Relaxed structures: Au10In3 with Pb on 3 of 6 In sites

The cell and atoms relaxed within their starting symmetry. The learned potential PET-MAD chose the sites of any additives.

The crystal (Au20In3Pb3), relaxed in r2SCAN:
{"group": "Pm", "cell": {"a": 10.919, "b": 4.543, "c": 11.617, "beta": 116.64}, "sites": [["Au", "1a", 0.093, 0, 0.8911], ["Au", "1a", 0.1605, 0, 0.1806], ["Au", "1a", 0.1798, 0, 0.5124], ["Au", "1a", 0.313, 0, 0.8147], ["Au", "1a", 0.4047, 0, 0.4116], ["Au", "1a", 0.4814, 0, 0.6837], ["Au", "1a", 0.6129, 0, 0.028], ["Au", "1a", 0.6307, 0, 0.3224], ["Au", "1a", 0.8689, 0, 0.9897], ["Au", "1a", 0.9201, 0, 0.5083], ["Au", "1b", 0.2194, 0.5, 0.0613], ["Au", "1b", 0.3187, 0.5, 0.6669], ["Au", "1b", 0.4319, 0.5, 0.9701], ["Au", "1b", 0.4663, 0.5, 0.2974], ["Au", "1b", 0.5492, 0.5, 0.5745], ["Au", "1b", 0.6916, 0.5, 0.2039], ["Au", "1b", 0.7555, 0.5, 0.4844], ["Au", "1b", 0.9299, 0.5, 0.8795], ["Au", "1b", 0.9853, 0.5, 0.3951], ["Au", "1b", 0.9952, 0.5, 0.1521], ["In", "1a", 0.3844, 0, 0.0974], ["In", "1a", 0.8787, 0, 0.2362], ["In", "1b", 0.2413, 0.5, 0.3845], ["Pb", "1a", 0.7659, 0, 0.6749], ["Pb", "1b", 0.0723, 0.5, 0.7076], ["Pb", "1b", 0.6498, 0.5, 0.8722]]}
